Relaxed structures from a DFT study of one He atom in amorphous SiBCN with 8% H (modelled as Si28B24N54C8H10)

They can include metastable forms, forms that only their symmetry keeps from distorting, and reference structures, such as a clean host or a free molecule. Many lattices were held, and may come from another functional. Learned potentials proposed many of the starting structures, and made any amorphous part.

A cell of the film with one added He (24 B, 8 C, 10 H, 1 He, 54 N and 28 Si atoms), relaxed in r2SCAN+rVV10:
125
Lattice="10.9012 0.1096 -0.1954 0.1128 10.5023 0.195 -0.1975 0.1943 11.1791" pbc="T T T"
B 2.432 1.237 0.023
Si 7.834 2.068 0.076
N 7.627 3.773 0.104
N 5.045 3.929 0.105
B 7.4 7.071 0.077
H 8.504 4.274 0.244
N 0.305 7.449 0.229
Si 3.381 3.775 0.475
B 9.888 7.246 0.633
N 10.828 3.079 0.677
B 1.664 7.608 0.785
Si 9.979 1.514 0.91
Si 3.54 9.662 0.865
N 2.741 2.292 0.987
Si 6.369 4.513 1.098
N 7.064 6.072 1.061
N 5.234 9.792 1.124
B 6.179 8.701 1.152
B 1.123 10.509 1.546
N 8.484 1.829 1.722
N 3.163 4.874 1.698
N 10.641 0.189 1.789
B 1.895 5.503 1.896
N 9.581 6.836 2.016
N 1.978 6.971 2.021
He 4.638 7.03 2.057
B 0.365 3.431 2.166
N 0.705 4.851 2.266
N 6.99 8.32 2.31
C 2.528 10.375 2.294
Si 7.88 6.812 2.374
Si 2.381 1.87 2.58
C 5.704 4.307 2.957
B 8.402 1.953 3.139
Si 10.727 6.035 3.13
H 7.015 9.015 3.053
Si 3.879 4.465 3.153
C 0.621 2.351 3.347
Si 10.679 0.805 3.395
N 3.458 2.75 3.577
Si 2.339 7.077 3.684
N 7.715 5.854 3.759
N 9.025 0.898 4.005
N 7.781 3.017 3.978
B 6.353 5.332 3.995
Si 2.867 9.968 4.036
Si 6.054 2.72 4.196
N 3.102 5.607 4.234
N 0.699 7.162 4.196
N 3.285 8.356 4.265
Si 8.526 4.464 4.44
C 10.306 4.711 4.501
N 1.209 10.379 4.616
N 6.423 0.938 4.712
N 3.851 0.342 4.908
H 4.009 8.123 4.939
B 7.958 0.485 4.961
B 3.424 2.976 5.027
H 9.404 7.028 5.045
Si 0.563 3.106 5.103
B 5.278 0.214 5.356
N 5.95 5.52 5.357
N 4.828 3.297 5.461
B 0.707 9.621 5.578
N 2.198 3.52 5.676
B 0.536 7.264 5.674
H 3.299 0.233 5.777
Si 2.6 5.223 5.894
N 10.002 6.857 5.869
B 4.971 4.651 5.98
B 9.914 5.334 5.975
N 8.29 4.898 6.209
N 1.634 6.564 6.371
N 0.025 2.021 6.529
Si 7.072 6.181 6.535
N 7.666 7.797 6.456
C 8.546 10.265 6.506
C 0.251 8.801 6.574
Si 9.402 8.299 6.823
N 5.552 9.91 6.782
N 4.017 5.269 6.879
Si 9.597 1.081 6.998
B 8.885 3.855 7.148
C 10.316 4.439 7.242
Si 7.143 9.301 7.221
H 7.505 2.242 7.315
N 8.494 2.481 7.366
B 0.071 2.941 7.739
H 2.502 0.761 7.783
B 1.59 6.614 7.774
N 2.718 10.247 7.902
N 6.247 5.931 8.053
Si 1.1 9.459 8.102
Si 4.375 9.642 8.081
Si 4.558 6.293 8.166
N 1.6 5.276 8.335
N 4.172 7.987 8.392
B 0.162 5.01 8.522
N 10.739 10.723 8.466
N 9.56 7.861 8.557
H 6.819 6.232 8.841
C 1.403 7.751 8.839
N 7.317 8.829 8.918
N 0.171 2.654 9.209
B 8.482 8.137 9.435
B 2.436 5.123 9.465
N 5.287 10.098 9.476
N 3.611 5.978 9.596
Si 10.595 1.22 9.662
N 10.562 5.462 9.666
Si 3.025 7.647 9.713
Si -0.064 7.118 9.762
B 6.243 9.054 9.811
H 5.048 4.336 10.308
N 9.074 1.452 10.548
Si 0.305 3.874 10.53
N 2.017 4.253 10.484
N 3.28 0.706 10.642
Si 4.971 0.519 10.676
N 6.096 1.747 10.84
N 8.553 7.585 10.836
H 5.529 2.62 11.004
N 6.187 8.261 11.021
N 0.863 0.764 11.155
N 2.654 8.446 11.253

A cell of the film with one added He (24 B, 8 C, 10 H, 1 He, 54 N and 28 Si atoms), relaxed in r2SCAN+rVV10:
125
Lattice="10.9012 0.1096 -0.1954 0.1128 10.5023 0.195 -0.1975 0.1943 11.1791" pbc="T T T"
H 5.709 2.398 -0.054
N 1.044 0.576 0.001
B 2.414 1.244 0.05
Si 7.824 2.073 0.111
N 7.613 3.776 0.139
N 5.034 3.913 0.15
B 7.409 7.098 0.134
H 8.49 4.279 0.269
N 0.3 7.457 0.258
Si 3.366 3.781 0.497
N 10.815 3.092 0.702
B 9.885 7.264 0.668
B 1.661 7.616 0.806
Si 9.972 1.523 0.936
Si 3.519 9.665 0.894
N 2.714 2.303 1.01
Si 6.363 4.521 1.135
N 7.072 6.085 1.108
B 6.149 8.705 1.21
N 5.206 9.795 1.171
B 1.108 10.514 1.572
N 3.164 4.891 1.713
N 10.627 0.194 1.815
N 8.479 1.837 1.752
B 1.895 5.516 1.918
N 1.988 6.984 2.041
N 9.572 6.862 2.055
B 0.354 3.446 2.189
N 0.701 4.867 2.287
C 2.51 10.381 2.319
Si 7.87 6.827 2.422
N 6.935 8.311 2.384
Si 2.364 1.878 2.603
C 5.699 4.305 2.972
H 6.932 8.992 3.139
B 8.395 1.957 3.167
Si 3.875 4.472 3.169
Si 10.724 6.048 3.157
Si 10.668 0.813 3.421
C 0.607 2.361 3.37
N 3.446 2.759 3.592
Si 2.344 7.087 3.703
N 7.711 5.853 3.79
N 9.016 0.901 4.035
N 7.773 3.021 4.006
B 6.344 5.33 3.999
Si 2.86 9.977 4.059
Si 6.047 2.723 4.218
N 0.703 7.173 4.217
N 3.093 5.611 4.251
N 3.292 8.366 4.279
Si 8.522 4.465 4.463
C 10.301 4.721 4.525
N 1.203 10.391 4.642
N 6.413 0.944 4.737
N 3.841 0.352 4.935
B 7.95 0.493 4.992
B 3.414 2.982 5.043
H 4.009 8.135 4.962
Si 0.551 3.113 5.126
H 9.403 7.043 5.065
N 5.925 5.533 5.347
B 5.268 0.226 5.386
N 4.819 3.303 5.476
B 0.699 9.635 5.603
N 2.187 3.523 5.693
B 0.534 7.275 5.694
H 3.286 0.248 5.802
Si 2.584 5.226 5.908
N 9.998 6.868 5.89
B 4.955 4.662 5.984
B 9.902 5.345 5.997
N 8.272 4.912 6.221
N 1.631 6.576 6.391
N 7.666 7.824 6.45
Si 7.055 6.21 6.496
C 8.536 10.281 6.54
N 0.01 2.035 6.556
C 0.242 8.813 6.597
Si 9.394 8.313 6.843
N 5.541 9.926 6.815
N 4 5.269 6.887
Si 9.582 1.098 7.025
B 8.858 3.872 7.17
Si 7.133 9.311 7.246
H 7.486 2.251 7.333
C 10.289 4.452 7.268
N 8.474 2.497 7.39
H 2.486 0.778 7.814
B 0.051 2.956 7.765
B 1.572 6.62 7.794
N 2.706 10.264 7.935
N 6.229 6.015 7.999
Si 1.088 9.472 8.128
Si 4.365 9.661 8.115
Si 4.532 6.317 8.151
N 1.572 5.278 8.351
N 4.154 8.005 8.413
B 0.135 5.02 8.547
N 10.725 10.736 8.491
N 9.547 7.87 8.581
H 6.794 6.474 8.707
C 1.385 7.758 8.859
N 7.297 8.818 8.944
N 0.154 2.666 9.234
B 2.418 5.127 9.473
B 8.473 8.144 9.464
N 5.28 10.104 9.516
N 3.588 5.984 9.587
Si 10.58 1.23 9.688
N 10.546 5.473 9.694
Si 3.007 7.65 9.727
Si -0.077 7.127 9.789
B 6.239 9.065 9.855
He 5.922 5.941 10.227
H 5.058 4.207 10.341
N 2.006 4.263 10.502
N 9.06 1.461 10.576
Si 0.293 3.887 10.555
Si 4.958 0.517 10.72
N 3.267 0.714 10.675
N 6.085 1.738 10.901
N 8.554 7.604 10.871
N 6.202 8.293 11.078
N 2.643 8.453 11.267

A cell of the film with one added He (24 B, 8 C, 10 H, 1 He, 54 N and 28 Si atoms), relaxed in r2SCAN+rVV10:
125
Lattice="10.9703 0.2068 0.0665 0.2069 11.0566 -0.1775 0.0675 -0.1808 11.4606" pbc="T T T"
Si 3.74 2.144 0.035
B 9.993 6.783 -0.016
H 2.236 0.413 0.102
B 4.81 7.312 0.114
Si 7.476 7.031 0.254
H 7.701 10.568 0.484
N 8.968 4.261 0.581
N 1.98 6.042 0.643
N 6.883 2.056 0.848
Si 3.364 5.003 0.846
N 4.841 5.977 0.889
B 10.239 4.785 1.126
N 10.475 6.23 1.264
Si 7.925 3.246 1.391
N 0.11 3.498 1.54
B 6.083 5.568 1.649
B 0.889 6.046 1.629
N 4.138 2.098 1.71
B 1.419 3.31 2.038
C 7.252 6.521 1.978
Si 5.746 2.32 2.095
N 6.366 4.064 2.171
N 2.781 4.203 2.282
N 8.905 2.526 2.63
H 1.523 1.238 2.741
N 1.87 2.182 2.681
B 10.107 3.369 2.707
B 3.265 2.721 2.831
H 4.324 9.84 2.804
N 1.198 5.811 3.064
H 6.665 4.317 3.156
B 2.596 5.386 3.236
N 4.495 10.678 3.362
C 6.221 1.432 3.645
B 5.944 10.998 3.583
N 10.213 4.312 3.745
Si 7.244 6.717 3.831
Si 8.07 1.72 3.947
B 0.516 4.869 3.953
N 5.547 7.365 4.043
N 3.75 2.975 4.249
N 3.539 5.648 4.32
N 6.646 10.021 4.392
N 8.639 0.184 4.493
N 7.332 5.079 4.503
B 4.724 6.36 4.737
B 3.984 10.587 4.734
Si 8.898 4.397 4.823
H 9.529 0.295 4.982
Si 4.945 2.024 4.951
Si 5.524 8.788 4.987
B 7.923 10.386 5.037
N 1.302 4.328 5.09
N 8.29 2.821 5.257
Si 3.014 4.189 5.275
N 8.179 7.322 5.305
N 3.791 9.275 5.311
H 8.425 8.301 5.415
N 4.03 0.711 5.747
He 1.01 7.657 5.768
N 9.853 5.374 5.927
Si 6.463 4.749 6.003
N 5.307 6.021 6.072
C 5.835 2.997 6.206
B 7.298 2.447 6.3
Si 0.207 4.249 6.402
N 8.252 9.946 6.384
H 9.11 10.364 6.742
Si 8.801 6.405 6.765
C 5.751 8.586 6.797
N 10.428 2.999 7.007
N 3.322 4.089 7.006
B 3.668 0.697 7.129
B 5.645 7.054 7.071
Si 3.932 9.08 7.056
C 7.691 4.936 7.431
N 7.87 1.932 7.496
Si 4.686 3.155 7.649
Si 7.038 9.61 7.595
H 0.609 0.981 7.745
Si 8.854 3.34 7.733
N 3.297 10.627 7.704
C 0.954 4.702 8.04
N 4.053 1.633 8.147
B 2.514 4.76 8.066
N 9.649 7.128 8.147
N 3.434 7.909 8.226
N 6.326 0.122 8.321
N 5.551 6.537 8.444
Si 0.161 2.928 8.536
B 7.233 1.247 8.565
B 4.133 6.638 8.635
N 0.907 1.331 8.663
Si 6.577 5.238 8.938
Si 10.99 6.297 8.966
N 7.556 8.864 9.078
Si 4.844 0.371 9.181
C 5.432 3.786 9.228
Si 2.026 0.218 9.349
N 9.549 3.417 9.303
C 3.265 5.468 9.307
Si 9.095 8.252 9.446
N 10.401 9.415 9.454
B 0.783 8.774 9.608
H 10.185 10.401 9.566
N 1.011 7.318 9.709
Si 3.484 8.836 9.734
N 1.924 9.668 9.757
N 4.867 9.859 9.788
N 7.304 1.8 9.902
B 6.048 2.521 9.902
B 4.101 4.281 9.908
Si 8.997 4.579 10.421
N 7.518 5.492 10.356
N 10.345 5.631 10.386
Si 6.404 9.264 10.393
Si 2.317 6.539 10.538
N 5.196 1.463 10.567
N 2.577 0.924 10.861
N 3.628 7.645 10.957
B 6.728 0.993 11.135
N 3.564 3.621 11.095
N 9.048 7.62 11.144
N 7.055 10.59 11.249
N 6.133 7.802 11.284

A cell of the film with one added He (24 B, 8 C, 10 H, 1 He, 54 N and 28 Si atoms), relaxed in r2SCAN+rVV10:
125
Lattice="10.9703 0.2068 0.0665 0.2069 11.0566 -0.1775 0.0675 -0.1808 11.4606" pbc="T T T"
Si 3.739 2.146 0.031
B 9.992 6.785 -0.021
H 2.234 0.417 0.103
He 10.077 1.065 0.108
B 4.809 7.313 0.112
Si 7.475 7.033 0.251
H 7.7 10.572 0.484
N 8.967 4.262 0.577
N 1.977 6.043 0.64
N 6.879 2.06 0.842
Si 3.363 5.005 0.844
N 4.84 5.979 0.887
B 10.237 4.786 1.122
N 10.473 6.231 1.26
Si 7.922 3.249 1.388
N 0.108 3.5 1.538
B 6.083 5.571 1.647
B 0.887 6.048 1.625
N 4.135 2.1 1.708
B 1.417 3.312 2.035
C 7.253 6.523 1.975
Si 5.744 2.322 2.092
N 6.364 4.067 2.168
N 2.779 4.205 2.28
N 8.901 2.531 2.629
H 1.522 1.241 2.74
N 1.868 2.185 2.679
B 10.104 3.373 2.704
B 3.263 2.724 2.828
H 4.323 9.841 2.806
N 1.196 5.814 3.061
H 6.663 4.319 3.153
B 2.594 5.39 3.233
N 4.493 10.679 3.363
C 6.219 1.435 3.642
B 5.943 11.001 3.582
N 10.212 4.316 3.743
Si 7.244 6.72 3.826
Si 8.068 1.723 3.945
B 0.514 4.872 3.951
N 5.545 7.369 4.04
N 3.749 2.98 4.246
N 3.537 5.654 4.315
N 6.644 10.025 4.391
N 8.638 0.187 4.492
N 7.331 5.082 4.499
B 4.723 6.364 4.733
B 3.984 10.591 4.735
Si 8.896 4.4 4.82
Si 4.943 2.029 4.947
H 9.527 0.299 4.98
Si 5.523 8.791 4.986
B 7.922 10.389 5.037
N 1.301 4.331 5.086
N 8.289 2.824 5.255
Si 3.013 4.195 5.271
N 8.181 7.325 5.3
N 3.79 9.281 5.314
H 8.429 8.304 5.409
N 4.028 0.717 5.745
N 9.852 5.375 5.925
Si 6.462 4.752 5.998
N 5.307 6.024 6.067
C 5.834 3.002 6.202
B 7.295 2.45 6.297
Si 0.205 4.25 6.399
N 8.252 9.949 6.383
H 9.11 10.366 6.741
Si 8.801 6.407 6.761
C 5.752 8.586 6.795
N 10.426 2.999 7.003
N 3.322 4.098 7.001
B 3.671 0.707 7.127
B 5.645 7.055 7.067
Si 3.938 9.081 7.057
C 7.689 4.938 7.428
N 7.867 1.932 7.492
Si 4.685 3.164 7.644
Si 7.037 9.612 7.593
H 0.61 0.979 7.739
Si 8.852 3.34 7.73
N 3.319 10.634 7.714
C 0.953 4.702 8.037
N 4.049 1.647 8.142
B 2.512 4.763 8.063
N 9.648 7.129 8.143
N 3.434 7.911 8.223
N 6.316 0.124 8.312
N 5.549 6.538 8.441
Si 0.159 2.928 8.532
B 7.226 1.247 8.56
B 4.131 6.64 8.632
N 0.906 1.33 8.657
Si 6.576 5.24 8.935
Si 10.989 6.297 8.963
N 7.556 8.869 9.077
Si 4.831 0.369 9.171
C 5.431 3.789 9.226
N 9.548 3.416 9.3
C 3.263 5.47 9.304
Si 2.023 0.222 9.352
Si 9.093 8.254 9.442
N 10.401 9.415 9.447
H 10.184 10.402 9.549
B 0.782 8.776 9.603
N 1.01 7.319 9.706
Si 3.484 8.837 9.733
N 1.923 9.669 9.751
N 4.865 9.859 9.791
N 7.3 1.799 9.897
B 6.043 2.52 9.897
B 4.101 4.283 9.905
Si 8.996 4.58 10.418
N 7.518 5.494 10.353
N 10.343 5.632 10.382
Si 6.402 9.266 10.393
Si 2.316 6.54 10.536
N 5.191 1.462 10.56
N 2.57 0.929 10.862
N 3.626 7.645 10.956
B 6.724 0.994 11.13
N 3.565 3.623 11.092
N 9.048 7.622 11.14
N 7.053 10.592 11.249
N 6.132 7.803 11.28

A cell of the film with one added He (24 B, 8 C, 10 H, 1 He, 54 N and 28 Si atoms), relaxed in r2SCAN+rVV10:
125
Lattice="10.9703 0.2068 0.0665 0.2069 11.0566 -0.1775 0.0675 -0.1808 11.4606" pbc="T T T"
Si 3.727 2.142 0.037
B 9.98 6.782 -0.013
H 2.223 0.412 0.106
B 4.797 7.31 0.117
Si 7.463 7.03 0.257
H 7.689 10.566 0.486
N 8.955 4.26 0.584
N 1.966 6.041 0.647
N 6.869 2.054 0.85
Si 3.351 5.002 0.85
N 4.828 5.975 0.893
B 10.226 4.783 1.129
N 10.462 6.228 1.268
Si 7.913 3.243 1.394
N 0.097 3.496 1.543
He 0.725 9.392 1.538
B 0.876 6.044 1.632
N 4.125 2.096 1.713
B 6.071 5.567 1.652
B 1.406 3.307 2.041
C 7.239 6.52 1.981
Si 5.733 2.319 2.098
N 6.354 4.063 2.175
N 2.767 4.201 2.286
N 8.893 2.524 2.633
H 1.512 1.234 2.739
N 1.857 2.179 2.683
B 10.094 3.368 2.71
B 3.251 2.719 2.834
H 4.31 9.839 2.807
N 1.185 5.809 3.068
H 6.653 4.315 3.159
B 2.582 5.385 3.24
N 4.481 10.675 3.366
C 6.208 1.43 3.648
B 5.931 10.996 3.586
N 10.201 4.311 3.749
Si 7.233 6.716 3.834
Si 8.058 1.717 3.95
B 0.503 4.868 3.957
N 5.534 7.363 4.045
N 3.737 2.973 4.252
N 3.526 5.647 4.322
N 6.632 10.019 4.395
N 8.626 0.181 4.495
N 7.32 5.078 4.506
B 4.712 6.358 4.74
B 3.972 10.585 4.738
Si 8.885 4.395 4.826
H 9.516 0.291 4.983
Si 4.933 2.023 4.954
Si 5.511 8.786 4.991
B 7.909 10.384 5.04
N 1.289 4.326 5.093
N 8.277 2.819 5.26
Si 3.002 4.188 5.278
N 8.169 7.321 5.306
N 3.778 9.274 5.315
H 8.418 8.3 5.415
N 4.018 0.709 5.75
N 9.841 5.372 5.931
Si 6.45 4.748 6.005
N 5.295 6.02 6.075
C 5.822 2.997 6.209
B 7.285 2.446 6.303
Si 0.194 4.247 6.406
N 8.239 9.945 6.387
H 9.096 10.364 6.745
Si 8.789 6.404 6.767
C 5.738 8.584 6.8
N 10.415 2.997 7.01
N 3.309 4.089 7.009
B 3.657 0.697 7.132
B 5.632 7.052 7.074
Si 3.92 9.078 7.059
C 7.678 4.935 7.434
N 7.857 1.93 7.498
Si 7.025 9.608 7.598
H 0.597 0.979 7.747
Si 4.674 3.155 7.651
Si 8.841 3.339 7.737
N 3.291 10.627 7.71
C 0.941 4.7 8.044
N 4.041 1.634 8.149
B 2.501 4.758 8.07
N 9.638 7.128 8.149
N 3.42 7.907 8.227
N 6.311 0.12 8.323
N 5.537 6.535 8.447
Si 0.148 2.926 8.539
B 7.219 1.245 8.568
B 4.119 6.636 8.638
N 0.895 1.329 8.665
Si 6.564 5.237 8.941
Si 10.978 6.296 8.97
N 7.544 8.863 9.081
Si 4.829 0.368 9.182
C 5.419 3.785 9.232
N 9.537 3.415 9.306
C 3.252 5.466 9.311
Si 2.013 0.217 9.353
Si 9.083 8.252 9.45
N 10.389 9.415 9.46
B 0.771 8.774 9.612
H 10.172 10.402 9.567
N 0.998 7.317 9.714
Si 3.471 8.835 9.737
N 1.912 9.667 9.758
N 4.854 9.856 9.792
N 7.29 1.798 9.905
B 6.034 2.519 9.904
B 4.088 4.28 9.911
Si 8.984 4.577 10.425
N 7.505 5.491 10.359
N 10.331 5.63 10.389
Si 6.391 9.262 10.396
Si 2.304 6.537 10.542
N 5.182 1.461 10.569
N 2.563 0.923 10.865
N 3.615 7.643 10.961
B 6.714 0.991 11.137
N 3.552 3.619 11.098
N 9.036 7.62 11.148
N 6.12 7.801 11.287
N 7.042 10.588 11.252

A cell of the film with one added He (24 B, 8 C, 10 H, 1 He, 54 N and 28 Si atoms), relaxed in r2SCAN+rVV10:
125
Lattice="10.9703 0.2068 0.0665 0.2069 11.0566 -0.1775 0.0675 -0.1808 11.4606" pbc="T T T"
Si 3.739 2.143 0.035
B 9.992 6.783 -0.016
H 2.235 0.413 0.103
B 4.809 7.311 0.115
Si 7.474 7.031 0.254
H 7.704 10.567 0.479
N 8.967 4.261 0.581
N 1.978 6.042 0.644
N 6.881 2.055 0.848
Si 3.363 5.003 0.847
N 4.84 5.976 0.889
B 10.238 4.785 1.126
N 10.474 6.23 1.265
Si 7.924 3.245 1.391
N 0.109 3.497 1.54
B 6.083 5.568 1.649
B 0.888 6.045 1.629
N 4.137 2.097 1.711
B 1.418 3.309 2.037
C 7.251 6.521 1.978
Si 5.745 2.32 2.095
N 6.365 4.064 2.171
N 2.78 4.202 2.282
He 0.723 9.177 2.254
N 8.904 2.526 2.631
H 1.521 1.238 2.741
N 1.869 2.181 2.68
B 10.106 3.369 2.707
B 3.264 2.72 2.831
H 4.322 9.84 2.804
N 1.197 5.81 3.065
H 6.664 4.316 3.156
B 2.595 5.385 3.236
N 4.494 10.677 3.363
C 6.221 1.431 3.645
B 5.944 10.997 3.583
N 10.213 4.312 3.746
Si 7.244 6.717 3.83
Si 8.07 1.719 3.947
B 0.515 4.869 3.954
N 5.546 7.365 4.042
N 3.749 2.974 4.25
N 3.539 5.647 4.319
N 6.645 10.021 4.392
N 8.639 0.183 4.494
N 7.332 5.079 4.503
B 4.724 6.359 4.736
B 3.983 10.586 4.734
Si 8.897 4.396 4.823
H 9.528 0.295 4.984
Si 4.945 2.024 4.951
Si 5.522 8.787 4.987
B 7.922 10.385 5.038
N 1.301 4.327 5.09
N 8.29 2.82 5.257
Si 3.014 4.188 5.275
N 8.181 7.322 5.303
N 3.788 9.275 5.311
H 8.427 8.301 5.413
N 4.03 0.71 5.747
N 9.853 5.373 5.928
Si 6.462 4.749 6.002
N 5.307 6.021 6.071
C 5.834 2.997 6.206
B 7.297 2.447 6.3
Si 0.206 4.248 6.403
N 8.251 9.945 6.385
H 9.111 10.358 6.743
Si 8.801 6.405 6.764
C 5.748 8.586 6.797
N 10.427 2.998 7.007
N 3.321 4.089 7.006
B 3.668 0.697 7.129
B 5.644 7.054 7.07
Si 3.93 9.079 7.055
C 7.69 4.936 7.431
N 7.869 1.932 7.496
Si 4.685 3.155 7.649
Si 7.036 9.609 7.595
H 0.607 0.98 7.746
Si 8.853 3.34 7.733
N 3.298 10.627 7.706
C 0.953 4.701 8.041
N 4.052 1.634 8.146
B 2.513 4.759 8.067
N 9.649 7.128 8.146
N 3.431 7.908 8.225
N 6.324 0.122 8.32
N 5.549 6.537 8.444
Si 0.16 2.927 8.536
B 7.232 1.246 8.565
B 4.131 6.638 8.634
N 0.906 1.331 8.664
Si 6.576 5.238 8.938
Si 10.989 6.296 8.967
N 7.555 8.864 9.078
Si 4.842 0.37 9.181
C 5.431 3.786 9.228
Si 2.025 0.218 9.35
N 9.548 3.417 9.303
C 3.264 5.467 9.307
Si 9.094 8.252 9.447
N 10.4 9.415 9.457
B 0.782 8.774 9.609
H 10.184 10.402 9.567
N 1.01 7.317 9.71
Si 3.483 8.836 9.734
N 1.923 9.668 9.757
N 4.865 9.858 9.788
N 7.303 1.799 9.902
B 6.047 2.521 9.902
B 4.101 4.281 9.908
Si 8.995 4.579 10.422
N 7.517 5.492 10.356
N 10.343 5.631 10.386
Si 6.402 9.263 10.393
Si 2.316 6.538 10.539
N 5.195 1.462 10.567
N 2.576 0.924 10.861
N 3.627 7.644 10.957
B 6.726 0.993 11.135
N 3.564 3.62 11.095
N 9.047 7.62 11.145
N 7.053 10.589 11.249
N 6.132 7.802 11.284

A cell of the film with one added He (24 B, 8 C, 10 H, 1 He, 54 N and 28 Si atoms), relaxed in r2SCAN+rVV10:
125
Lattice="10.9703 0.2068 0.0665 0.2069 11.0566 -0.1775 0.0675 -0.1808 11.4606" pbc="T T T"
B 9.976 6.798 0.004
H 2.217 0.432 0.131
Si 3.723 2.161 0.056
B 4.794 7.326 0.136
Si 7.46 7.046 0.276
H 7.692 10.589 0.5
N 8.951 4.276 0.601
N 1.962 6.058 0.665
N 6.861 2.075 0.865
Si 3.347 5.019 0.869
N 4.824 5.993 0.913
B 10.222 4.8 1.146
N 10.457 6.244 1.284
Si 7.907 3.261 1.411
N 0.093 3.513 1.561
B 0.871 6.062 1.65
N 4.119 2.115 1.732
B 6.068 5.584 1.672
C 7.237 6.537 2
Si 5.728 2.337 2.116
B 1.401 3.326 2.06
N 6.35 4.081 2.194
N 2.763 4.22 2.304
N 1.853 2.2 2.705
N 8.887 2.542 2.651
B 10.089 3.386 2.728
H 1.507 1.256 2.766
H 4.308 9.855 2.831
B 3.247 2.74 2.853
N 1.179 5.828 3.085
H 6.649 4.333 3.178
B 2.578 5.405 3.257
N 4.479 10.693 3.388
B 5.928 11.015 3.608
C 6.204 1.449 3.666
N 10.196 4.329 3.766
Si 7.229 6.735 3.851
Si 8.053 1.737 3.969
B 0.498 4.886 3.974
N 5.53 7.385 4.064
N 3.734 2.996 4.27
N 3.522 5.669 4.339
N 6.63 10.04 4.418
N 8.623 0.202 4.517
N 7.316 5.098 4.524
Si 8.881 4.414 4.844
B 4.708 6.379 4.757
B 3.97 10.606 4.76
H 9.512 0.314 5.006
Si 4.928 2.045 4.971
Si 5.51 8.806 5.012
N 1.285 4.345 5.11
B 7.908 10.404 5.063
N 8.273 2.838 5.278
Si 2.998 4.21 5.295
N 8.166 7.34 5.324
N 3.777 9.296 5.341
H 8.413 8.319 5.433
N 4.013 0.732 5.769
He 0.643 9.47 5.806
N 9.836 5.389 5.949
Si 6.447 4.767 6.023
N 5.291 6.038 6.092
C 5.818 3.018 6.226
B 7.28 2.465 6.321
Si 0.19 4.264 6.423
N 8.239 9.963 6.409
Si 8.786 6.422 6.785
C 5.74 8.599 6.82
H 9.099 10.376 6.765
N 10.41 3.013 7.027
N 3.307 4.116 7.025
B 5.631 7.068 7.092
Si 3.928 9.095 7.083
B 3.659 0.725 7.152
N 7.85 1.946 7.515
C 7.674 4.952 7.452
Si 7.023 9.627 7.619
Si 4.67 3.182 7.668
N 3.318 10.651 7.746
H 0.592 0.989 7.766
Si 8.836 3.354 7.754
C 0.937 4.717 8.061
B 2.496 4.779 8.086
N 4.034 1.667 8.165
N 9.633 7.146 8.168
N 3.419 7.926 8.248
N 6.297 0.138 8.334
N 5.533 6.552 8.466
B 7.208 1.261 8.583
Si 0.144 2.942 8.556
N 0.891 1.343 8.682
B 4.116 6.653 8.656
Si 6.561 5.254 8.961
Si 10.973 6.313 8.987
N 7.54 8.885 9.103
Si 4.81 0.38 9.191
N 9.532 3.43 9.324
C 5.415 3.804 9.251
C 3.247 5.485 9.329
Si 2.008 0.237 9.38
Si 9.078 8.27 9.469
N 10.385 9.432 9.478
B 0.767 8.791 9.629
H 10.168 10.419 9.59
N 0.994 7.334 9.73
Si 3.47 8.851 9.758
N 1.909 9.684 9.775
N 4.851 9.872 9.819
N 7.282 1.813 9.92
B 6.025 2.534 9.92
B 4.084 4.298 9.93
Si 8.98 4.594 10.442
N 7.503 5.508 10.378
N 10.328 5.646 10.406
Si 6.386 9.28 10.419
N 5.173 1.474 10.583
Si 2.3 6.554 10.56
N 2.552 0.944 10.889
N 3.61 7.659 10.981
N 3.548 3.638 11.117
B 6.704 1.008 11.153
N 9.033 7.636 11.165
N 6.117 7.817 11.307
N 7.036 10.607 11.274
